Relaxed structures from a DFT study of the (552)[1-10] symmetric tilt grain boundary in β-Sn

They can include metastable forms and reference structures, such as a clean host or a free molecule. Learned potentials proposed many of the starting structures, and made any amorphous part.

One form of the boundary (Sn76), relaxed in r2SCAN:
76
Lattice="8.3204 0 0 0 8.9919 0 0 0 28.5091" pbc="T T T"
Sn 3.707 2.277 0.587
Sn 1.588 6.677 0.558
Sn 5.742 5.387 1.195
Sn 7.928 0.897 1.305
Sn 3.576 8.509 1.929
Sn 1.666 3.908 2.112
Sn 5.81 2.663 2.811
Sn 7.841 6.815 2.784
Sn 3.859 5.562 3.585
Sn 1.515 1.074 3.664
Sn 5.902 8.802 3.848
Sn 7.904 4.174 4.456
Sn 3.586 2.772 4.88
Sn 1.637 7.238 4.891
Sn 7.611 1.422 5.838
Sn 4.201 8.032 6.134
Sn 5.887 5.602 6.22
Sn 2.042 4.66 6.588
Sn 7.914 7.61 7.092
Sn 4.84 1.665 7.374
Sn 0.392 2.845 8.235
Sn 2.36 7.543 8.441
Sn 4.543 4.444 8.649
Sn 6.522 8.988 9.311
Sn 2.584 1.366 9.512
Sn 0.271 5.662 9.575
Sn 6.588 2.913 10.38
Sn 4.605 7.01 10.365
Sn 2.479 4.161 11.036
Sn 0.537 8.699 11.199
Sn 4.525 1.057 11.841
Sn 6.709 5.657 11.975
Sn 0.442 2.464 12.533
Sn 2.563 6.946 12.605
Sn 4.62 3.848 13.232
Sn 6.665 8.464 13.346
Sn 2.505 0.804 14.117
Sn 0.47 5.328 14.159
Sn 6.733 2.315 14.812
Sn 4.613 6.714 14.842
Sn 2.579 3.605 15.449
Sn 0.393 8.095 15.559
Sn 4.745 0.483 16.183
Sn 6.655 5.084 16.367
Sn 0.48 2.177 17.038
Sn 2.511 6.329 17.066
Sn 4.462 3.43 17.84
Sn 6.806 7.918 17.918
Sn 2.418 0.19 18.102
Sn 0.417 4.818 18.71
Sn 6.684 1.754 19.145
Sn 4.735 6.219 19.134
Sn 0.71 7.569 20.093
Sn 4.119 0.959 20.389
Sn 2.433 3.39 20.475
Sn 6.278 4.332 20.843
Sn 0.406 1.382 21.347
Sn 3.48 7.327 21.629
Sn 7.929 6.147 22.49
Sn 5.96 1.449 22.696
Sn 3.778 4.548 22.903
Sn 1.798 0.004 23.565
Sn 8.049 3.33 23.83
Sn 5.736 7.626 23.767
Sn 3.715 1.982 24.619
Sn 1.732 6.078 24.635
Sn 5.841 4.831 25.29
Sn 7.783 0.293 25.453
Sn 3.795 7.935 26.096
Sn 1.611 3.335 26.23
Sn 7.879 6.527 26.787
Sn 5.757 2.045 26.86
Sn 3.701 5.144 27.487
Sn 1.656 0.527 27.6
Sn 7.85 3.664 28.413
Sn 5.816 8.187 28.371

One form of the boundary (Sn80), relaxed in r2SCAN:
80
Lattice="8.3204 0 0 0 8.9919 0 0 0 30.3324" pbc="T T T"
Sn 4.032 2.248 0.005
Sn 1.899 6.744 0.005
Sn 8.179 0.824 0.662
Sn 6.06 5.358 0.755
Sn 1.988 3.922 1.493
Sn 3.982 8.431 1.461
Sn 6.121 2.503 2.193
Sn 8.136 7.033 2.229
Sn 1.892 1.1 3.002
Sn 4.04 5.627 3.008
Sn 6.049 8.737 3.64
Sn 8.213 4.223 3.686
Sn 3.949 2.872 4.397
Sn 1.819 7.062 4.523
Sn 8.102 1.227 5.123
Sn 6.213 6.007 5.301
Sn 3.837 8.959 5.605
Sn 1.906 4.291 6.017
Sn 6.313 3.191 6.378
Sn 8.103 7.829 6.835
Sn 3.917 6.132 7.186
Sn 4.404 1.636 7.99
Sn 0.218 3.333 8.342
Sn 2.007 7.687 8.798
Sn 6.414 8.786 9.16
Sn 4.484 4.463 9.571
Sn 2.108 1.511 9.875
Sn 0.218 5.723 10.054
Sn 6.501 2.566 10.653
Sn 4.371 7.367 10.779
Sn 2.272 4.241 11.537
Sn 0.108 8.718 11.49
Sn 4.28 1.131 12.169
Sn 6.428 5.596 12.175
Sn 0.184 2.537 12.947
Sn 2.2 6.999 12.983
Sn 4.339 3.935 13.715
Sn 6.332 8.418 13.683
Sn 2.261 0.862 14.421
Sn 0.141 5.32 14.514
Sn 6.422 2.248 15.171
Sn 4.288 6.744 15.171
Sn 0.141 8.168 15.829
Sn 2.261 3.634 15.922
Sn 4.339 0.561 16.628
Sn 6.332 5.07 16.66
Sn 0.184 1.959 17.395
Sn 2.2 6.489 17.36
Sn 4.28 3.365 18.174
Sn 6.428 7.891 18.168
Sn 2.272 0.255 18.806
Sn 0.108 4.769 18.852
Sn 4.371 6.12 19.564
Sn 6.501 1.93 19.689
Sn 0.218 7.765 20.289
Sn 2.108 2.985 20.468
Sn 4.484 0.033 20.772
Sn 6.414 4.701 21.183
Sn 2.007 5.801 21.545
Sn 0.218 1.163 22.001
Sn 4.404 2.86 22.352
Sn 3.917 7.356 23.157
Sn 8.103 5.659 23.508
Sn 6.313 1.305 23.964
Sn 1.906 0.205 24.326
Sn 3.837 4.529 24.737
Sn 6.213 7.481 25.041
Sn 8.102 3.269 25.22
Sn 1.819 6.426 25.819
Sn 3.949 1.624 25.945
Sn 8.213 0.273 26.657
Sn 6.049 4.751 26.703
Sn 1.892 3.396 27.341
Sn 4.04 7.861 27.335
Sn 6.121 1.993 28.149
Sn 8.136 6.455 28.114
Sn 1.988 0.574 28.849
Sn 3.982 5.057 28.881
Sn 6.06 8.13 29.587
Sn 8.179 3.672 29.68

One form of the boundary (Sn80), relaxed in r2SCAN:
80
Lattice="8.3204 0 0 0 8.9919 0 0 0 30.033" pbc="T T T"
Sn 0.523 1.579 0.344
Sn 6.717 6.079 0.276
Sn 4.572 0.203 1.028
Sn 2.645 4.634 1.081
Sn 6.696 3.165 1.838
Sn 0.485 7.742 1.764
Sn 4.707 6.367 2.535
Sn 2.525 1.808 2.631
Sn 0.468 4.972 3.182
Sn 6.667 0.388 3.266
Sn 4.59 3.531 4.044
Sn 2.625 8.032 3.968
Sn 0.349 2.252 4.795
Sn 6.712 6.336 4.796
Sn 4.724 0.792 5.611
Sn 2.385 4.977 5.565
Sn 0.296 8.326 5.85
Sn 6.593 3.788 6.515
Sn 4.414 6.962 6.613
Sn 2.48 2.158 6.914
Sn 6.918 0.985 7.797
Sn 1.661 6.858 8.04
Sn 4.113 3.959 8.584
Sn 7.919 4.919 8.976
Sn 6.226 7.342 8.979
Sn 1.392 0.685 9.291
Sn 3.696 6.528 10.25
Sn 5.625 2.051 10.282
Sn 1.63 3.449 10.715
Sn 7.956 8.089 11.264
Sn 3.556 0.372 11.527
Sn 5.89 4.834 11.602
Sn 7.851 1.926 12.322
Sn 1.56 6.098 12.344
Sn 3.701 3.178 13.065
Sn 5.644 7.776 13.18
Sn 1.613 0.132 13.895
Sn 7.821 4.646 13.962
Sn 5.778 1.57 14.572
Sn 3.621 5.992 14.552
Sn 1.604 2.913 15.292
Sn 7.798 7.413 15.361
Sn 3.748 8.789 16.045
Sn 5.676 4.358 16.098
Sn 7.835 1.25 16.78
Sn 1.624 5.827 16.854
Sn 3.614 2.625 17.551
Sn 5.795 7.184 17.648
Sn 7.852 4.02 18.199
Sn 1.654 8.604 18.282
Sn 5.695 0.96 18.984
Sn 3.731 5.461 19.06
Sn 1.608 2.656 19.813
Sn 7.972 6.74 19.812
Sn 5.935 4.015 20.582
Sn 3.597 8.2 20.627
Sn 8.024 0.666 20.867
Sn 1.727 5.204 21.532
Sn 3.906 2.03 21.63
Sn 5.841 6.833 21.93
Sn 1.403 8.007 22.814
Sn 6.659 2.134 23.057
Sn 4.207 5.033 23.6
Sn 2.094 1.65 23.995
Sn 0.402 4.073 23.993
Sn 6.928 8.307 24.307
Sn 4.624 2.464 25.266
Sn 2.695 6.94 25.299
Sn 6.691 5.543 25.731
Sn 0.364 0.903 26.281
Sn 4.764 8.62 26.543
Sn 2.431 4.157 26.618
Sn 0.469 7.065 27.339
Sn 6.76 2.894 27.36
Sn 4.62 5.814 28.082
Sn 2.676 1.216 28.196
Sn 6.708 8.86 28.912
Sn 0.5 4.346 28.979
Sn 4.699 3 29.569
Sn 2.542 7.422 29.588

One form of the boundary (Sn154), relaxed in r2SCAN:
154
Lattice="16.6407 0 0 0 8.9919 0 0 0 28.9356" pbc="T T T"
Sn 1.617 6.766 0.513
Sn 3.687 2.263 0.588
Sn 12.081 2.338 0.6
Sn 9.956 6.749 0.557
Sn 5.861 5.431 1.209
Sn 14.076 5.434 1.194
Sn 8.001 0.891 1.347
Sn 16.251 0.885 1.311
Sn 3.678 8.475 1.952
Sn 11.951 8.549 2.01
Sn 10.009 3.938 2.118
Sn 1.689 4.008 2.091
Sn 16.131 6.998 2.741
Sn 5.797 2.633 2.782
Sn 14.208 2.695 2.783
Sn 7.953 6.846 2.867
Sn 3.929 5.537 3.547
Sn 12.148 5.621 3.522
Sn 1.642 1.201 3.559
Sn 9.909 1.174 3.746
Sn 5.97 8.81 3.887
Sn 14.173 8.847 4.092
Sn 7.794 4.177 4.41
Sn 16.345 4.209 4.363
Sn 1.779 7.334 4.696
Sn 12.025 2.864 4.933
Sn 3.681 2.817 4.97
Sn 10.087 7.339 4.971
Sn 16.165 1.477 5.76
Sn 14.35 5.971 5.787
Sn 7.633 1.413 5.913
Sn 4.244 8.039 6.154
Sn 5.911 5.614 6.319
Sn 10.107 4.598 6.369
Sn 2.006 4.706 6.547
Sn 12.445 8.168 6.543
Sn 16.432 7.763 6.959
Sn 8.006 7.585 7.185
Sn 13.435 1.901 7.376
Sn 4.83 1.636 7.478
Sn 0.564 2.793 8.259
Sn 8.765 2.783 8.339
Sn 14.685 4.575 8.44
Sn 2.393 7.254 8.369
Sn 4.612 4.406 8.791
Sn 11.789 5.353 8.816
Sn 10.441 8.12 8.931
Sn 14.959 8.913 9.235
Sn 6.513 8.934 9.395
Sn 11.333 1.945 9.511
Sn 2.599 1.13 9.642
Sn 8.545 5.602 9.615
Sn 0.37 5.784 10.025
Sn 6.614 2.833 10.498
Sn 4.568 6.987 10.521
Sn 15.063 2.617 10.709
Sn 12.992 7.323 10.794
Sn 2.526 3.968 11.116
Sn 0.515 8.642 11.345
Sn 8.734 8.599 11.447
Sn 10.726 4.242 11.457
Sn 4.545 1.035 12.013
Sn 12.808 1.129 12.084
Sn 6.716 5.611 12.106
Sn 14.956 5.556 12.194
Sn 8.704 2.387 12.689
Sn 0.536 2.473 12.833
Sn 2.54 6.857 12.778
Sn 10.791 6.965 12.933
Sn 4.602 3.837 13.422
Sn 12.901 3.872 13.545
Sn 15.02 8.425 13.518
Sn 6.576 8.38 13.57
Sn 2.535 0.69 14.287
Sn 10.76 0.79 14.312
Sn 0.431 5.292 14.359
Sn 8.702 5.324 14.401
Sn 6.685 2.243 15.025
Sn 15.023 2.225 14.98
Sn 4.559 6.654 15.068
Sn 12.953 6.729 15.055
Sn 2.564 3.558 15.662
Sn 10.779 3.561 15.676
Sn 0.39 8.107 15.778
Sn 8.64 8.101 15.815
Sn 12.963 0.517 16.42
Sn 4.69 0.443 16.478
Sn 14.952 4.984 16.559
Sn 6.632 5.054 16.585
Sn 0.51 1.994 17.209
Sn 10.844 6.359 17.25
Sn 8.688 2.146 17.335
Sn 2.433 6.297 17.251
Sn 4.492 3.371 17.99
Sn 12.712 3.455 18.014
Sn 14.999 7.79 18.027
Sn 6.731 7.818 18.214
Sn 10.67 0.182 18.354
Sn 2.468 0.144 18.56
Sn 0.296 4.783 18.831
Sn 8.847 4.814 18.878
Sn 14.862 1.658 19.163
Sn 6.554 1.652 19.439
Sn 4.615 6.128 19.401
Sn 12.959 6.174 19.438
Sn 0.476 7.515 20.227
Sn 2.291 3.021 20.255
Sn 9.008 7.579 20.381
Sn 12.396 0.953 20.622
Sn 10.73 3.378 20.787
Sn 6.534 4.394 20.837
Sn 4.195 0.824 21.011
Sn 14.635 4.286 21.015
Sn 0.208 1.229 21.427
Sn 8.635 1.407 21.653
Sn 3.206 7.091 21.844
Sn 11.81 7.356 21.946
Sn 16.077 6.199 22.726
Sn 14.248 1.738 22.837
Sn 7.876 6.209 22.807
Sn 1.956 4.417 22.908
Sn 4.852 3.639 23.284
Sn 12.029 4.586 23.258
Sn 6.2 0.872 23.399
Sn 1.682 0.078 23.703
Sn 10.128 0.058 23.863
Sn 5.308 7.046 23.979
Sn 8.096 3.39 24.082
Sn 14.041 7.862 24.11
Sn 16.271 3.208 24.493
Sn 12.073 2.004 24.989
Sn 10.027 6.159 24.965
Sn 1.578 6.375 25.177
Sn 3.649 1.669 25.261
Sn 14.114 5.024 25.584
Sn 16.125 0.349 25.813
Sn 7.906 0.393 25.914
Sn 5.915 4.75 25.925
Sn 12.096 7.957 26.48
Sn 9.925 3.381 26.574
Sn 3.833 7.862 26.552
Sn 1.685 3.436 26.662
Sn 14.101 2.135 27.246
Sn 7.937 6.605 27.157
Sn 16.104 6.519 27.301
Sn 5.85 2.027 27.401
Sn 12.039 5.155 27.89
Sn 1.621 0.567 27.986
Sn 10.064 0.611 28.038
Sn 3.74 5.12 28.013
Sn 16.21 3.7 28.827
Sn 5.88 8.202 28.779
Sn 14.105 8.302 28.754
Sn 7.938 3.668 28.868

The cleaved cell (Sn80), relaxed in r2SCAN:
80
Lattice="8.3204 0 0 0 8.9919 0 0 0 43.033" pbc="T T F"
Sn 1.092 7.247 6.631
Sn 5.034 4.319 7.261
Sn 5.336 8.368 7.609
Sn 7.803 5.068 7.848
Sn 1.317 0.791 8.233
Sn 3.234 6.42 8.525
Sn 5.48 1.996 8.96
Sn 7.665 7.703 9.32
Sn 1.284 3.541 9.629
Sn 3.451 0.125 10.155
Sn 5.575 5.039 10.305
Sn 7.703 1.544 10.846
Sn 1.463 6.403 11.086
Sn 3.673 2.965 11.495
Sn 5.564 7.722 11.797
Sn 7.818 4.359 12.275
Sn 1.42 0.118 12.698
Sn 3.567 5.832 13.175
Sn 5.703 1.603 13.306
Sn 1.622 2.988 13.945
Sn 7.714 7.141 13.911
Sn 3.731 8.612 14.571
Sn 5.727 4.357 14.665
Sn 7.89 1.037 15.283
Sn 1.606 5.78 15.49
Sn 3.692 2.49 16.088
Sn 5.821 7.186 16.306
Sn 7.902 3.816 16.767
Sn 1.729 8.579 16.921
Sn 5.794 0.94 17.603
Sn 3.801 5.286 17.623
Sn 8.066 6.576 18.343
Sn 1.71 2.569 18.408
Sn 6.026 3.969 19.208
Sn 3.678 8.038 19.213
Sn 8.126 0.547 19.468
Sn 1.827 5.137 20.124
Sn 4.04 1.875 20.163
Sn 5.987 6.81 20.517
Sn 1.5 7.94 21.416
Sn 6.799 2.107 21.637
Sn 4.297 5.036 22.164
Sn 2.242 1.571 22.572
Sn 0.551 4.022 22.625
Sn 7.031 8.282 22.912
Sn 4.752 2.511 23.801
Sn 2.816 6.928 23.909
Sn 6.777 5.488 24.312
Sn 0.482 0.933 24.855
Sn 4.868 8.674 25.095
Sn 2.525 4.117 25.214
Sn 0.561 7.082 25.886
Sn 6.818 2.84 25.994
Sn 4.702 5.876 26.618
Sn 2.794 1.195 26.813
Sn 6.779 8.829 27.512
Sn 0.555 4.374 27.556
Sn 4.698 3.136 28.164
Sn 2.578 7.374 28.213
Sn 0.586 1.597 28.937
Sn 6.739 6.015 28.896
Sn 4.599 0.295 29.504
Sn 2.611 4.658 29.765
Sn 0.427 7.752 30.336
Sn 6.742 3.138 30.443
Sn 4.775 6.594 31.117
Sn 2.628 1.674 31.333
Sn 6.702 0.314 31.98
Sn 0.41 5.118 31.976
Sn 4.52 3.759 32.383
Sn 2.512 7.947 32.708
Sn 0.378 2.31 33.403
Sn 6.487 6.275 33.712
Sn 4.459 1.023 34.098
Sn 2.528 5.016 34.138
Sn 0.127 8.366 34.402
Sn 6.318 3.424 34.85
Sn 4.173 7.255 35.298
Sn 2.436 2.534 35.681
Sn 8.082 1.511 36.402

The cleaved cell (Sn80), relaxed in r2SCAN:
80
Lattice="8.3204 0 0 0 8.9919 0 0 0 43.033" pbc="T T F"
Sn 7.393 1.297 6.831
Sn 1.784 6.897 6.898
Sn 5.922 3.857 7.324
Sn 2.959 4.162 7.372
Sn 6.053 7.902 7.964
Sn 1.493 0.523 8.501
Sn 8.035 5.5 8.52
Sn 3.683 6.572 9.266
Sn 5.892 1.809 9.477
Sn 1.673 3.486 9.991
Sn 7.951 8.052 10.285
Sn 3.637 0.386 10.735
Sn 5.753 4.838 10.679
Sn 1.634 6.214 11.543
Sn 7.955 1.921 11.583
Sn 3.713 3.183 12.243
Sn 5.763 7.751 12.335
Sn 7.854 4.652 13.021
Sn 1.601 0.105 13.108
Sn 5.797 1.561 13.736
Sn 3.705 6.011 13.72
Sn 1.641 2.981 14.504
Sn 7.809 7.422 14.556
Sn 5.778 4.361 15.21
Sn 3.775 8.787 15.187
Sn 7.895 1.238 15.937
Sn 1.653 5.818 15.989
Sn 3.7 2.636 16.702
Sn 5.83 7.185 16.833
Sn 7.906 4.013 17.374
Sn 1.705 8.613 17.462
Sn 5.749 0.949 18.148
Sn 3.769 5.437 18.218
Sn 1.677 2.63 18.949
Sn 8.027 6.735 18.973
Sn 5.979 4.004 19.743
Sn 3.671 8.191 19.788
Sn 8.089 0.655 20.033
Sn 1.773 5.191 20.672
Sn 3.963 2.028 20.806
Sn 5.9 6.81 21.093
Sn 1.467 7.97 21.975
Sn 6.712 2.063 22.243
Sn 4.265 4.979 22.755
Sn 0.46 4.036 23.127
Sn 2.165 1.615 23.157
Sn 7.03 8.227 23.458
Sn 4.693 2.425 24.452
Sn 2.752 6.901 24.454
Sn 6.729 5.462 24.88
Sn 0.464 0.889 25.464
Sn 2.456 4.105 25.736
Sn 4.842 8.59 25.661
Sn 0.512 7.024 26.46
Sn 6.816 2.827 26.57
Sn 4.653 5.815 27.265
Sn 2.773 1.091 27.417
Sn 6.767 8.767 28.068
Sn 0.585 4.32 28.158
Sn 4.672 3.045 28.674
Sn 2.536 7.337 28.769
Sn 0.533 1.539 29.478
Sn 6.728 5.933 29.487
Sn 4.649 0.214 30.176
Sn 2.633 4.473 30.443
Sn 0.379 7.734 30.897
Sn 6.698 3.068 30.988
Sn 4.606 6.442 31.605
Sn 2.649 1.704 31.815
Sn 6.654 0.171 32.731
Sn 0.453 5.084 32.665
Sn 4.736 3.702 33.179
Sn 2.435 7.755 33.281
Sn 0.406 2.18 33.647
Sn 6.438 6.366 34.066
Sn 4.191 0.974 34.516
Sn 2.547 4.81 34.827
Sn 0.289 8.51 35.189
Sn 4.152 7.171 35.826
Sn 1.968 2.1 36.202

The cleaved cell (Sn80), relaxed in r2SCAN under constraints:
80
Lattice="8.3204 0 0 0 8.9919 0 0 0 43.033" pbc="T T F"
Sn 1.157 7.338 6.621
Sn 5.084 4.427 7.292
Sn 5.401 8.466 7.618
Sn 7.851 5.191 7.877
Sn 1.387 0.866 8.227
Sn 3.286 6.547 8.54
Sn 5.532 2.089 8.975
Sn 7.732 7.829 9.342
Sn 1.312 3.612 9.638
Sn 3.496 0.249 10.19
Sn 5.611 5.107 10.32
Sn 7.739 1.679 10.892
Sn 1.519 6.465 11.082
Sn 3.691 3.089 11.524
Sn 5.622 7.797 11.768
Sn 7.829 4.514 12.344
Sn 1.462 0.181 12.693
Sn 3.618 5.997 13.207
Sn 5.731 1.657 13.28
Sn 1.612 3.026 13.933
Sn 7.741 7.306 13.936
Sn 3.748 8.789 14.643
Sn 5.676 4.358 14.696
Sn 7.835 1.25 15.378
Sn 1.624 5.827 15.452
Sn 3.614 2.625 16.149
Sn 5.795 7.184 16.246
Sn 7.852 4.02 16.797
Sn 1.654 8.604 16.88
Sn 5.695 0.96 17.582
Sn 3.731 5.461 17.659
Sn 1.608 2.656 18.411
Sn 7.972 6.74 18.41
Sn 5.935 4.015 19.18
Sn 3.597 8.2 19.226
Sn 8.024 0.666 19.465
Sn 1.727 5.204 20.13
Sn 3.906 2.03 20.228
Sn 5.841 6.833 20.529
Sn 1.403 8.007 21.412
Sn 6.659 2.134 21.655
Sn 4.207 5.033 22.199
Sn 2.094 1.65 22.593
Sn 0.402 4.073 22.591
Sn 6.928 8.307 22.905
Sn 4.624 2.464 23.864
Sn 2.695 6.94 23.897
Sn 6.691 5.543 24.33
Sn 0.364 0.903 24.879
Sn 4.764 8.62 25.141
Sn 2.431 4.157 25.216
Sn 0.469 7.065 25.937
Sn 6.76 2.894 25.958
Sn 4.62 5.814 26.68
Sn 2.676 1.216 26.794
Sn 6.708 8.86 27.51
Sn 0.5 4.346 27.577
Sn 4.699 3 28.167
Sn 2.542 7.422 28.187
Sn 6.717 6.079 28.907
Sn 0.523 1.579 28.975
Sn 4.568 0.235 29.566
Sn 2.621 4.653 29.716
Sn 6.717 3.182 30.45
Sn 0.438 7.735 30.364
Sn 4.739 6.541 31.145
Sn 2.595 1.691 31.322
Sn 6.699 0.329 31.978
Sn 0.418 5.105 31.974
Sn 4.502 3.721 32.416
Sn 2.52 7.967 32.736
Sn 0.359 2.309 33.409
Sn 6.499 6.284 33.692
Sn 4.469 1.001 34.136
Sn 2.518 5.02 34.15
Sn 0.124 8.371 34.414
Sn 6.308 3.441 34.863
Sn 4.205 7.228 35.319
Sn 2.418 2.523 35.677
Sn 8.056 1.514 36.411

The cleaved cell (Sn80), relaxed in r2SCAN under constraints:
80
Lattice="8.3204 0 0 0 8.9919 0 0 0 43.033" pbc="T T F"
Sn 3.972 5.729 6.706
Sn 7.442 1.833 7.048
Sn 1.4 6.988 7.251
Sn 6.66 7.217 7.561
Sn 3.363 3.079 7.928
Sn 7.701 4.535 8.331
Sn 1.519 0.698 8.394
Sn 5.692 2.041 9.366
Sn 3.735 6.57 9.553
Sn 1.53 3.649 10.157
Sn 7.818 8.045 10.183
Sn 3.581 0.354 10.703
Sn 5.77 4.758 10.76
Sn 7.877 1.773 11.525
Sn 1.501 6.304 11.548
Sn 3.69 3.207 12.363
Sn 5.704 7.761 12.366
Sn 1.63 0.135 13.106
Sn 7.727 4.658 13.085
Sn 3.604 6.021 13.732
Sn 5.778 1.555 13.785
Sn 1.568 2.974 14.529
Sn 7.811 7.397 14.539
Sn 3.748 8.789 15.237
Sn 5.676 4.358 15.29
Sn 7.835 1.25 15.973
Sn 1.624 5.827 16.047
Sn 3.614 2.625 16.744
Sn 5.795 7.184 16.84
Sn 7.852 4.02 17.391
Sn 1.654 8.604 17.474
Sn 5.695 0.96 18.177
Sn 3.731 5.461 18.253
Sn 1.608 2.656 19.005
Sn 7.972 6.74 19.004
Sn 5.935 4.015 19.774
Sn 3.597 8.2 19.82
Sn 8.024 0.666 20.059
Sn 1.727 5.204 20.724
Sn 3.906 2.03 20.822
Sn 5.841 6.833 21.123
Sn 1.403 8.007 22.006
Sn 6.659 2.134 22.249
Sn 4.207 5.033 22.793
Sn 2.094 1.65 23.188
Sn 0.402 4.073 23.185
Sn 6.928 8.307 23.499
Sn 4.624 2.464 24.459
Sn 2.695 6.94 24.491
Sn 6.691 5.543 24.924
Sn 0.364 0.903 25.473
Sn 4.764 8.62 25.736
Sn 2.431 4.157 25.811
Sn 0.469 7.065 26.531
Sn 6.76 2.894 26.552
Sn 4.62 5.814 27.274
Sn 2.676 1.216 27.389
Sn 6.708 8.86 28.104
Sn 0.5 4.346 28.171
Sn 4.699 3 28.761
Sn 2.542 7.422 28.781
Sn 6.717 6.079 29.501
Sn 0.523 1.579 29.569
Sn 4.552 0.189 30.225
Sn 2.602 4.59 30.349
Sn 0.531 7.842 31.001
Sn 6.75 3.083 31.152
Sn 4.621 6.508 31.799
Sn 2.579 1.738 31.91
Sn 0.348 5.069 32.321
Sn 6.673 0.388 32.591
Sn 4.545 3.712 33.276
Sn 2.373 7.691 33.506
Sn 6.661 6.362 34.032
Sn 0.292 2.429 34.071
Sn 4.301 0.768 34.331
Sn 2.214 4.877 34.707
Sn 0.043 8.605 35.088
Sn 6.515 3.883 35.587
Sn 3.821 2.894 36.327
